Relaxed structures: amorphous Ta41Hf33Ge26 oxide

A learned potential made each cell by melting and quenching, and DFT then relaxed it at 0 K.

A cell of the glass, with its volume free (Ge8Hf10O66Ta12), relaxed in r2SCAN+rVV10:
96
Lattice="11.0496 0 0 0 11.0496 0 0 0 11.0496" pbc="T T T"
Ta 6.535 3.649 0.135
Hf 0.499 6.26 0.102
Ge 0.311 0.998 0.209
O 9.623 1.232 0.274
O 5.196 7.618 0.316
O 0.179 4.193 0.426
O 2.588 6.352 0.547
O 3.081 9.167 0.475
O 0.428 8.27 0.89
O 4.895 3.836 1.076
O 9.494 6.479 1.113
O 1.097 10.711 1.192
O 7.28 5.204 1.418
Ta 3.65 7.476 1.448
O 7.05 2.331 1.524
Ta 8.407 1.116 1.686
O 0.899 1.949 1.771
O 7.742 10.491 1.857
O 0.673 6.034 2.198
Hf 0.701 4.038 2.354
O 4.531 6.191 2.538
O 2.616 4.012 2.629
Ge 4.274 4.451 2.587
O 7.553 7.612 2.579
Ge 1.525 0.542 2.732
Ta 8.342 5.937 2.841
O 9.532 4.183 2.855
Hf 0.296 7.858 2.96
O 3.21 0.286 3.072
O 2.496 7.984 3.096
O 9.396 1.423 3.215
O 9.795 9.277 3.426
Hf 7.723 9.289 3.521
O 5.719 9.893 3.472
O 9.861 6.721 3.929
O 5.106 3.941 4.042
O 0.685 0.052 4.13
Ge 9.651 2.947 4.13
O 0.364 3.053 4.229
O 7.339 5.463 4.363
Ta 4.41 10.682 4.435
O 1.304 5.955 4.946
O 0.681 8.358 5.011
O 4.89 1.347 5.073
Ge 5.721 5.175 5.15
O 4.522 6.46 5.215
Hf 2.788 7.405 5.185
O 7.149 8.2 5.222
O 8.279 10.682 5.223
O 2.654 2.92 5.253
Hf 10.437 10.076 5.293
O 8.505 2.752 5.364
O 3.354 9.453 5.431
O 10.273 4.708 5.831
Ta 10.58 6.726 5.891
Hf 1.223 4.05 5.983
Ge 3.73 2.04 6.217
O 9.671 8.458 6.345
O 5.479 10.249 6.286
O 6.387 4.48 6.592
Ge 7.163 10.859 6.614
Hf 8.389 4.23 6.706
O 10.918 0.06 6.936
O 2.817 0.637 6.907
O 8.803 6.272 6.872
Ta 7.742 7.924 6.91
O 2.685 5.092 6.988
O 2.91 7.92 7.233
O 7.044 1.38 7.383
O 0.574 6.611 7.383
O 4.493 2.755 7.612
O 0.831 2.868 7.62
Ta 3.873 9.787 7.639
O 6.324 7.021 7.7
O 7.692 9.645 7.769
Hf 1.132 0.795 8.162
O 9.246 3.523 8.267
Ge 5.608 1.643 8.401
Ta 2.385 6.297 8.352
O 4.786 0.155 8.671
O 4.826 8.732 8.816
O 2.339 10.119 8.823
O 4.055 6.186 9.21
Hf 10.85 3.773 9.403
O 1.358 5.082 9.445
Ta 5.687 7.138 9.575
O 10.008 5.788 9.733
O 1.353 7.661 9.665
O 0.857 2.046 9.946
O 6.095 2.372 9.884
O 0.283 10.731 9.928
O 7.636 7.451 9.963
O 6.422 5.28 10.067
Ta 1.491 9.297 10.596
O 8.445 3.885 10.717
Ta 8.383 5.87 10.727

A cell of the glass, with its volume free (Ge8Hf10O66Ta12), relaxed in r2SCAN+rVV10:
96
Lattice="11.0766 0 0 0 11.0766 0 0 0 11.0766" pbc="T T T"
O 0.482 1.318 0.019
O 7.056 6.742 0.034
O 6.692 9.926 0
Ta 5.801 8.094 0.133
O 9.743 9.989 0.062
Ge 8.045 5.293 0.153
O 1.35 6.866 0.176
O 4.141 7.366 0.314
Hf 2.466 8.431 0.631
O 1.253 10.139 0.595
O 7.164 3.977 0.846
Ge 1.253 5.282 0.793
Hf 2.614 0.746 0.942
O 2.587 4.202 1.075
O 3.709 10.191 1.301
O 7.548 1.089 1.445
O 9.22 5.817 1.376
O 3.93 2.07 1.754
Ge 10.003 9.71 1.791
Ta 6.905 10.458 1.783
O 5.751 8.748 2.031
O 9.727 3.214 2.059
O 10.518 0.186 2.432
Hf 7.585 2.84 2.399
O 1.407 2.216 2.499
O 0.649 5.433 2.468
O 10.991 8.505 2.484
O 8.388 9.546 2.461
O 2.649 8.164 2.708
Ta 3.047 3.35 2.765
Ta 9.954 5.063 2.992
Ta 10.672 1.877 3.163
O 5.698 11.046 3.213
O 3.837 5.077 3.304
Hf 4.142 9.501 3.312
O 5.951 2.603 3.496
O 7.994 4.593 3.543
O 2.185 10.488 3.607
O 8.783 1.756 3.94
Hf 1.131 8.739 4.07
O 3.453 1.985 4.311
O 10.648 3.625 4.295
O 2.001 4.092 4.621
O 9.732 6.003 4.639
O 4.602 8.013 4.628
Ta 5.231 1.326 4.658
Ge 2.864 5.661 4.658
O 1.601 6.885 4.904
O 0.175 1.3 4.975
O 4.222 10.749 5.111
Ta 7.785 5.425 5.286
O 10.511 8.308 5.293
Hf 2.313 0.403 5.471
O 7.249 7.23 5.47
O 6.234 4.46 5.552
O 6.891 1.088 5.74
Hf 9.058 1.164 5.847
O 9.088 10.362 5.804
O 1.485 9.72 5.925
Ta 0.603 3.353 5.959
O 3.869 5.811 6.09
Ta 11.027 6.894 6.436
Ta 5.042 7.671 6.433
O 2.011 2.226 6.513
Hf 8.431 8.673 6.547
O 4.818 2.103 6.636
O 0.541 5.029 6.742
O 8.599 4.631 6.784
O 6.302 9.14 6.828
O 10.125 2.688 6.932
Hf 5.078 4.537 7.257
O 9.414 7.097 7.326
O 3.624 8.461 7.252
O 2.838 0.07 7.518
Ge 6.37 1.576 7.459
O 8.175 1.526 7.733
O 5.758 6.33 7.657
O 1.004 7.774 7.68
Ta 2.046 9.406 8.012
O 6.624 3.29 8.176
Ta 8.615 3.439 8.294
Hf 2.986 1.998 8.427
O 8.217 9.469 8.396
O 3.861 3.747 8.54
O 5.81 0.317 8.557
Ge 6.516 9.776 8.577
O 1.228 2.818 8.825
O 0.443 10.443 8.78
O 5.519 8.593 9.369
O 9.62 2.503 9.627
O 8.476 4.879 9.572
O 2.605 9.041 9.718
O 3.102 1.16 10.219
Ge 0.161 2.806 10.159
Ge 0.112 10.718 10.439
O 0.089 4.344 10.957

A cell of the glass, with its volume free (Ge8Hf10O71Ta14), relaxed in r2SCAN+rVV10:
103
Lattice="11.0852 0 0 0 11.0852 0 0 0 11.0852" pbc="T T T"
O 8.521 9.83 0.038
O 1.398 7.99 0.137
O 1.188 1.953 0.27
O 2.468 10.316 0.417
O 4.591 1.555 0.464
Ge 9.482 0.071 0.608
O 9.576 3.395 0.613
Ge 6.881 9.82 0.628
O 6.97 5.799 0.672
O 0.035 10.495 0.657
O 6.693 8.108 0.928
O 3.864 6.677 1.244
O 4.985 4.207 1.274
Ta 8.519 6.911 1.268
O 10.496 6.413 1.421
Hf 2.878 8.53 1.488
Hf 1.139 0.764 1.835
Hf 10.7 4.392 1.911
O 4.496 9.623 1.925
O 6.692 11.004 1.912
Ta 4.64 0.415 1.977
Ta 6.901 4.283 1.97
O 1.747 4.702 2.142
O 9.259 0.551 2.249
O 8.63 5.193 2.299
Ta 3.51 4.969 2.408
O 7.433 2.622 2.463
O 2.939 0.822 2.606
O 0.301 2.457 2.612
O 8.782 8.3 2.559
O 1.885 8.904 3.156
O 3.933 3.503 3.548
O 6.219 5.026 3.545
Hf 7.665 0.984 3.605
O 5.374 1.167 3.568
O 3.397 6.234 3.846
O 0.703 0.377 3.973
O 10.23 4.067 3.99
O 0.357 6.526 4.265
O 6.713 7.775 4.434
Ta 8.569 8.613 4.401
Ta 11.038 2.083 4.512
O 7.443 10.173 4.587
O 9.299 1.515 4.686
O 10.241 9.34 4.712
Ge 2.026 6.559 4.841
Ta 5.042 2.677 4.921
Hf 1.143 9.595 4.915
O 8.726 6.417 4.976
O 6.838 2.359 5.09
O 1.468 3.316 5.13
Ge 10.213 5.466 5.063
Hf 6.59 5.927 5.362
O 2.461 8.046 5.709
O 4.709 10.078 5.721
O 5.095 4.43 5.854
O 4.075 1.647 6.141
Ta 6.185 8.954 6.094
O 2.046 10.762 6.249
O 1.893 5.689 6.355
O 5.437 7.267 6.383
O 8.185 8.602 6.46
O 0.098 1.986 6.569
O 10.581 4.807 6.628
Ge 3.663 0.032 6.709
O 0.306 8.425 6.77
Ta 1.159 3.778 6.919
O 6.955 5.289 7.314
O 2.892 3.813 7.635
Ta 2.145 7.308 7.697
Ta 9.835 8.746 7.698
O 9.544 10.611 7.67
Hf 4.687 4.698 7.864
O 6.149 9.47 7.918
O 9.294 6.945 8.07
O 3.715 6.485 8.191
Hf 10.312 1.246 8.255
O 8.759 2.495 8.375
O 3.964 10.997 8.448
Ge 7.862 6.112 8.606
O 5.157 2.858 8.711
O 2.252 8.919 8.697
O 0.536 3.046 8.786
O 0.974 6.35 8.761
O 0.787 0.244 9.144
Ge 5.044 9.829 9.233
O 6.715 7.192 9.309
O 10.731 8.77 9.453
O 8.572 4.87 9.619
O 5.174 5.062 9.863
Ta 1.241 9.829 10.086
Ta 8.536 3.07 10.163
O 4.412 8.511 10.216
O 9.432 1.199 10.328
Ge 1.322 3.343 10.345
O 3.025 3.668 10.425
Ta 4.858 3.154 10.512
Hf 11.079 6.762 10.508
O 5.973 10.658 10.459
O 9.103 7.222 10.652
Hf 5.426 6.85 10.786
O 6.848 3.077 11
O 0.51 4.78 10.962

A cell of the glass, with its volume free (Ge8Hf11O68Ta12), relaxed in r2SCAN+rVV10:
99
Lattice="11.0824 0 0 0 11.0824 0 0 0 11.0824" pbc="T T T"
O 10.351 3.541 0.07
O 0.655 9.824 0.086
O 8.939 10.189 0.083
Ta 2.389 8.603 0.15
O 5.138 4.811 0.43
Hf 7.246 5.232 0.459
Hf 10.493 6.406 0.619
O 10.928 1.013 0.833
Ge 6.794 1.751 0.798
O 7.675 3.246 1.033
O 1.578 7.194 1.266
O 10.202 8.208 1.289
O 3.035 9.727 1.43
O 3.224 3.625 1.46
Ta 10.258 10.064 1.484
O 8.745 5.99 1.73
O 6.345 0.482 1.843
Ta 10.493 2.873 1.844
O 0.254 5.162 2.006
Ta 4.611 4.945 2.255
O 4.73 6.907 2.366
O 1.077 2.638 2.609
O 6.531 5.101 2.607
O 9.46 1.5 2.788
O 0.584 10.238 2.76
O 3.511 0.832 2.898
O 8.969 9.903 2.978
Ta 1.338 6.269 3.143
Ta 2.97 2.6 3.168
O 9.44 3.872 3.229
O 2.937 5.277 3.338
Hf 2.433 10.065 3.325
O 4.722 3.343 3.361
Hf 8.186 5.611 3.564
Hf 5.618 0.254 3.732
Ge 4.312 7.763 3.81
O 2.528 7.938 3.764
O 4.58 9.492 3.755
O 6.972 1.789 4.011
O 0.045 7.424 3.992
O 7.615 7.533 3.963
Ta 8.662 2.289 4.361
Ta 8.292 9.169 4.508
O 0.779 5.037 4.696
O 6.858 10.233 4.888
O 2.341 2.817 4.979
O 2.133 10.948 5.023
O 7.717 4.112 5.141
O 4.754 6.779 5.208
O 4.673 1.045 5.266
O 9.38 6.094 5.355
O 9.145 0.965 5.6
Ge 10.642 7.38 5.692
O 9.621 8.814 5.834
O 10.04 3.406 5.937
O 4.665 3.77 5.92
Ta 1.059 3.811 6.052
Ge 8.891 4.693 6.326
Ge 1.857 0.539 6.548
O 0.607 1.781 6.552
Ta 4.491 5.559 6.634
Ta 4.71 2.121 6.778
O 2.547 4.883 6.779
O 0.668 7.025 6.92
O 6.475 1.697 7.307
O 6.189 5.126 7.373
O 1.251 10.191 7.406
O 3.123 1.271 7.496
Hf 9.815 1.308 7.496
O 6.81 7.61 7.826
O 4.09 9.281 7.835
O 0.362 4.351 7.88
O 8.806 5.501 7.884
O 3.893 6.601 8.071
O 8.833 10.873 8.292
O 8.877 2.818 8.362
Ge 2.469 9.42 8.393
Hf 1.761 6.02 8.482
O 4.717 3.065 8.632
Ge 7.136 6.043 8.6
O 0.106 1.124 9.047
Hf 6.699 2.582 9.07
Hf 5.39 8.32 9.083
O 1.779 8.012 9.241
Hf 9.988 4.409 9.367
O 7.211 4.396 9.614
O 2.684 4.799 9.721
O 6.464 9.857 9.684
Ge 8.003 10.612 9.789
O 0.257 5.921 9.906
O 2.577 10.402 9.883
O 6.48 6.706 10.164
O 7.664 1.222 10.339
O 8.969 5.823 10.44
Ta 1.105 0.601 10.476
Hf 3.727 3.398 10.504
O 4.045 8.062 10.61
O 2.358 1.935 10.7
O 5.473 2.216 10.804

A cell of the glass, with its volume free (Ge8Hf10O71Ta14), relaxed in r2SCAN+rVV10:
103
Lattice="10.8967 0 0 0 10.8967 0 0 0 10.8967" pbc="T T T"
O 0.957 6.625 0.285
Ta 4.039 8.364 0.315
O 6.961 10.741 0.331
O 9.449 1.067 0.548
O 2.276 8.949 0.515
Ta 10.296 5.16 0.551
O 6.656 2.203 0.808
O 10.444 8.89 0.966
O 3.574 6.646 1.098
Hf 0.406 1.615 1.27
O 2.252 2.238 1.311
O 7.135 7.064 1.288
Hf 7.349 4.019 1.391
O 4.568 0.806 1.739
Hf 7.997 0.786 1.81
Ge 2.01 6.441 1.93
O 4.389 3.575 2.044
O 9.125 4.955 1.956
O 4.63 8.994 1.998
O 0.812 5.091 2.071
O 0.762 0.184 2.547
Ge 3.427 2.105 2.547
O 8.178 2.645 2.745
O 6.332 5.032 2.781
O 1.379 7.871 2.816
Hf 10.75 9.437 2.807
O 8.821 10.113 2.908
O 10.734 2.746 3.059
Hf 6.798 7.026 3.33
Ta 5.035 10.369 3.304
O 6.602 0.53 3.418
O 2.595 5.803 3.635
Ta 4.545 4.543 3.698
O 8.716 7.04 3.691
O 3.438 0.735 3.776
O 6.5 8.97 3.806
O 2.793 3.274 3.909
Hf 0.953 4.225 3.956
O 4.961 6.438 4.186
Ge 9.191 2.612 4.295
O 5.497 3.008 4.333
O 10.728 8.651 4.726
O 9.247 0.923 4.771
Hf 7.857 10.39 4.817
O 0.142 6.079 4.859
Hf 1.734 7.518 4.881
O 2.131 9.541 5.025
Ge 9.589 7.385 5.136
O 4.701 10.167 5.119
O 10.241 3.739 5.273
O 7.811 3.122 5.384
Ta 2.993 0.154 5.741
O 4.132 4.517 5.739
O 6.913 6.44 5.807
O 1.889 1.738 5.885
O 8.394 8.692 5.943
Ta 6.198 2.431 6.043
O 1.563 4.423 6.012
O 6.843 0.691 6.125
O 3.285 7.561 6.248
O 4.28 1.833 6.317
Ge 2.925 3.174 6.276
Hf 4.9 6.406 6.294
O 9.411 6.53 6.687
Ta 10.644 5.025 6.769
O 0.98 7.501 6.862
Ge 7.462 7.608 7.102
O 5.703 8.088 7.179
O 1.456 10.497 7.326
O 3.726 10.06 7.372
O 9.166 4.152 7.734
Ta 2.204 8.654 7.71
O 6.173 3.433 7.78
O 3 3.467 8.056
O 4.695 5.673 8.167
O 7.354 9.46 8.199
O 0.643 5.069 8.445
O 9.639 0.059 8.491
O 0.77 2.286 8.515
Hf 5.234 9.487 8.562
O 7.6 6.711 8.651
Ta 0.529 0.456 8.772
Ta 7.813 3.7 8.936
O 6.083 0.436 9.003
O 8.06 1.927 9.146
O 3.394 8.148 9.108
O 0.755 8.944 9.124
Ge 1.529 3.768 9.28
Ta 4.526 4.231 9.302
Ta 7.973 10.781 9.431
O 4.479 2.337 9.913
O 2.899 4.546 10.212
O 6.251 4.462 10.241
O 5.756 8.124 10.159
O 8.562 9.148 10.35
Ta 7.713 7.524 10.436
O 4.327 10.242 10.404
O 1.018 0.435 10.52
O 8.701 4.119 10.602
O 9.395 6.598 10.589
Ta 5.303 0.99 10.827
O 0.393 3.602 10.756
Ge 0.748 8.37 10.774

A cell of the glass, with its volume free (Ge8Hf10O66Ta12), relaxed in r2SCAN+rVV10:
96
Lattice="11.0725 0 0 0 11.0725 0 0 0 11.0725" pbc="T T T"
O 4.987 6.51 0.121
Ta 4.799 0.384 0.203
O 3.432 4.509 0.278
O 6.342 3.85 0.444
Ge 0.553 7.376 0.411
Ta 8.487 7.61 0.422
O 8.256 5.778 0.613
O 8.713 9.615 0.709
O 3.096 10.61 0.772
O 8.254 2.106 0.918
O 1.59 2.544 1.046
O 10.228 3.946 1.113
O 5.762 10.114 1.13
Ta 5.199 5.016 1.204
Ta 9.237 0.198 1.373
O 1.995 7.366 1.532
Hf 8.218 4.062 1.583
O 4.829 1.544 1.74
O 10.282 7.619 1.676
O 7.173 7.841 1.797
O 10.82 10.501 2.138
Ta 0.311 3.086 2.316
Ge 5.944 8.918 2.378
O 4.51 7.93 2.544
O 6.578 5.377 2.554
O 4.272 4.014 2.707
O 8.029 0.281 2.823
O 10.035 1.842 2.84
Ge 10.678 8.915 2.87
Ge 5.259 2.526 3.073
O 7.002 2.831 3.162
Ta 2.762 7.652 3.284
O 0.587 4.596 3.398
O 8.942 4.575 3.488
O 9.163 8.936 3.716
O 0.992 8.453 3.75
O 1.656 2.363 3.865
O 2.858 5.969 4.007
O 6.374 9.539 3.99
Hf 8.391 1.678 4.236
Hf 2.843 3.983 4.361
Ta 7.338 5.438 4.382
O 4.532 2.359 4.641
O 3.256 8.783 4.744
O 7.465 7.231 4.817
O 5.808 4.805 5.102
Ta 7.878 9.085 5.057
O 1.314 10.979 5.135
Hf 10.443 4.714 5.161
O 10.745 6.629 5.34
O 9.941 2.54 5.422
O 8.325 0.011 5.519
Hf 0.866 1.728 5.723
O 7.206 2.449 5.768
O 1.215 4.011 5.774
Ge 2.271 9.703 5.848
O 8.467 4.895 5.877
O 3.69 4.112 6.2
O 9.814 9.206 6.173
Ta 5.496 3.233 6.416
Ge 10.882 7.82 6.572
O 1.331 8.581 6.885
O 3.432 10.475 6.859
O 7.433 8.83 6.99
O 10.861 0.692 7.18
O 2.12 2.117 7.247
Hf 8.456 3.389 7.334
Ta 9.299 10.923 7.258
O 4.922 1.889 7.537
O 10.272 4.297 7.503
Hf 2.206 4.236 7.616
O 6.602 4.069 7.671
O 1.138 5.956 7.906
O 9.773 7.128 7.873
O 8.317 1.345 8.058
Hf 3.402 0.772 8.223
Ge 8.444 8.267 8.337
O 3.679 5.088 8.634
O 9.282 9.766 8.751
Hf 10.846 5.421 9.145
O 1.719 11.036 9.131
O 8.633 3.527 9.452
O 1.326 3.693 9.475
O 3.053 8.173 9.607
O 4.284 10.575 9.61
O 7.625 7.76 9.776
Ta 8.108 1.823 10.077
Hf 3.309 6.289 10.083
O 3.57 1.913 10.183
O 6.384 1.075 10.298
Ta 2.361 9.784 10.299
O 10.14 6.973 10.402
O 9.557 0.713 10.53
O 1.296 6.024 10.572
Ge 2.469 3.141 10.738
O 0.732 9.026 10.905
